Relaxed point defects in PdHgO2 (C2/m)

Each is one defect in a periodic cell, named by the atoms that it adds and removes. Nearby atoms may have rearranged, and its site needn't be the most stable one. Unless it was free, the lattice is the bulk crystal's, which may come from another functional.

One O vacancy (Hg16O31Pd16, charge -1, atomic moments summing to 0.9 μB), loosely relaxed in r2SCAN+rVV10:
63
Lattice="8.8395 -1.5235 -3.0983 -1.1363 9.1407 -5.9205 7.7869 0 7.8019" pbc="T T T"
Pd 7.699 7.616 -8.999
Hg 4.899 7.594 -7.063
Hg 8.288 6.108 -6.055
O 6.078 4.548 -5.289
O 6.039 7.595 -5.318
Pd 2.185 7.744 -4.799
O 9.379 3.048 -4.299
O 9.39 6.111 -4.302
Pd 5.538 3.018 -4.062
Pd 5.523 6.073 -4.072
O 1.589 6.086 -3.709
O 12.528 7.598 -3.575
Pd 8.84 1.529 -3.072
Pd 8.832 4.587 -3.084
Pd 8.857 7.634 -3.066
Hg -0.562 4.566 -2.955
O 4.994 1.476 -2.849
O 4.976 4.549 -2.848
O 4.992 7.598 -2.846
Pd 12.111 6.108 -2.253
Pd 12.159 3.045 -2.154
Hg 2.758 3.059 -1.989
Hg 2.751 6.099 -2.01
O 8.294 3.061 -1.853
O 8.271 6.107 -1.863
O 8.305 -0.002 -1.847
O 0.551 1.524 -1.192
Hg 6.105 1.505 -1.107
Hg 6.075 4.558 -1.094
Hg 6.047 7.63 -1.068
O 11.61 4.599 -0.972
O 11.55 7.621 -1.01
O 11.572 1.571 -0.894
O 3.897 6.078 -0.3
O 3.918 0.028 -0.151
O 3.856 3.022 -0.246
Hg 9.458 -0.005 -0.118
Hg 9.409 3.071 -0.105
Hg 9.392 6.095 -0.109
O 14.934 6.088 0.014
O 7.229 1.514 0.637
O 7.187 4.571 0.653
O 7.183 7.62 0.668
Hg 12.74 1.524 0.803
Hg 12.71 4.572 0.786
Pd 3.353 1.462 1.109
O 10.562 0.018 1.639
O 10.525 3.063 1.638
O 10.468 6.131 1.651
Pd 6.689 -0.021 1.855
Pd 6.674 3.034 1.872
Pd 6.644 6.089 1.885
O 13.89 1.504 2.506
Pd 9.989 1.536 2.864
Pd 9.951 4.593 2.857
O 6.163 1.504 3.089
O 6.112 4.555 3.099
Hg 3.83 0.024 3.4
Pd 13.269 -0.04 3.663
O 9.475 0.009 4.108
O 9.412 3.053 4.082
Hg 7.208 1.491 4.871
Hg 10.575 0.019 5.882

One O vacancy (Hg32O63Pd32), relaxed in r2SCAN+rVV10:
127
Lattice="0 12.1876 0 -2.2727 6.0938 -11.8409 -11.0284 0 8.078" pbc="T T T"
O -2.81 7.612 -10.615
O -2.831 10.66 -10.617
O -2.83 13.711 -10.616
O -2.813 16.759 -10.615
Hg -1.71 10.67 -8.874
Hg -1.709 13.712 -8.875
O -3.907 6.092 -8.084
O -3.908 9.138 -8.088
O -3.921 12.187 -8.089
O -3.909 15.234 -8.087
Pd -4.459 7.616 -6.864
Pd -4.466 10.663 -6.865
Pd -4.468 13.71 -6.864
Pd -4.46 16.756 -6.864
O -8.354 7.608 -6.576
O -8.372 10.657 -6.579
O -8.373 13.716 -6.58
O -8.356 16.768 -6.576
Hg -10.523 6.092 -5.722
O -5.011 6.092 -5.642
O -5.014 9.139 -5.643
O -5.023 12.185 -5.643
O -5.016 15.232 -5.643
Hg -7.209 7.623 -4.853
Hg -7.212 16.741 -4.853
Hg -7.25 10.662 -4.841
Hg -7.249 13.701 -4.841
O -1.684 4.579 -4.703
O -1.682 7.622 -4.702
O -1.675 10.668 -4.692
O -1.674 13.723 -4.693
O -9.488 12.195 -4.062
O -9.478 9.105 -4.011
O -9.484 15.285 -4.011
O -9.404 6.103 -3.931
Hg -3.88 6.093 -3.908
Hg -3.886 9.142 -3.905
Hg -3.892 12.187 -3.906
Hg -3.887 15.232 -3.905
Pd -13.281 6.092 -3.757
Pd -13.296 9.14 -3.757
Pd -13.295 15.232 -3.757
O -6.084 4.558 -3.119
O -6.081 7.616 -3.118
O -6.106 10.659 -3.119
O -6.104 13.7 -3.119
Pd -10.016 10.657 -2.822
Pd -10.016 13.733 -2.822
Pd -9.944 4.668 -2.701
Pd -9.947 7.538 -2.704
O -2.767 3.048 -2.163
O -2.768 6.094 -2.161
O -2.766 9.14 -2.163
O -2.765 12.188 -2.166
Pd -6.623 6.087 -1.894
Pd -6.643 9.134 -1.893
Pd -6.649 12.179 -1.893
Pd -6.643 15.225 -1.893
O -10.554 9.142 -1.58
O -10.536 12.194 -1.605
O -10.55 15.249 -1.58
Pd -3.321 1.524 -0.944
Pd -3.331 4.57 -0.943
Pd -3.33 7.616 -0.943
Pd -3.321 10.663 -0.944
Hg -12.72 4.578 -0.798
Hg -12.714 7.614 -0.799
O -7.181 4.563 -0.677
O -7.179 7.609 -0.676
O -7.198 10.656 -0.671
O -7.197 13.703 -0.673
Hg -9.472 6.092 -0.376
Pd -0.006 6.092 0.005
Hg -9.416 3.048 0.142
Hg -9.412 9.138 0.137
Hg -9.403 12.188 0.134
O -3.886 3.046 0.277
O -3.895 6.093 0.275
O -3.887 9.14 0.277
O -3.874 12.187 0.277
O -11.594 4.581 0.935
O -11.591 7.622 0.938
O -11.61 10.676 0.941
O -11.609 13.716 0.94
Hg -6.136 4.584 1.105
Hg -6.132 7.597 1.104
Hg -6.08 10.658 1.071
Hg -6.08 13.711 1.07
O -8.51 6.086 1.682
O -8.284 3.028 1.856
O -8.28 9.141 1.851
O -8.279 12.181 1.878
Hg -2.757 0 2.019
Hg -2.765 3.047 2.016
Hg -2.775 6.093 2.015
Hg -2.765 9.139 2.017
Pd -12.154 3.058 2.156
Pd -12.144 6.101 2.156
Pd -12.154 9.146 2.156
Pd -12.159 12.196 2.164
O -4.967 1.526 2.819
O -4.986 4.573 2.827
O -4.984 7.616 2.828
O -4.966 10.662 2.819
Pd -8.887 4.583 3.006
Pd -8.884 7.586 3.004
Pd -8.812 1.52 3.104
Pd -8.809 10.649 3.102
Pd -5.535 3.045 4.04
Pd -5.545 6.094 4.044
Pd -5.536 9.144 4.041
Pd -5.518 12.188 4.036
O -9.434 6.086 4.248
O -9.354 3.065 4.302
O -9.345 9.102 4.297
O -9.334 12.176 4.345
Hg -11.569 1.528 5.118
Hg -11.589 4.571 5.113
Hg -11.586 7.624 5.114
Hg -11.571 10.67 5.118
Hg -8.307 6.095 6.003
Hg -8.28 3.048 6.065
Hg -8.278 9.135 6.063
O -10.453 1.523 6.865
O -10.478 4.57 6.861
O -10.475 7.614 6.861
O -10.452 10.662 6.865
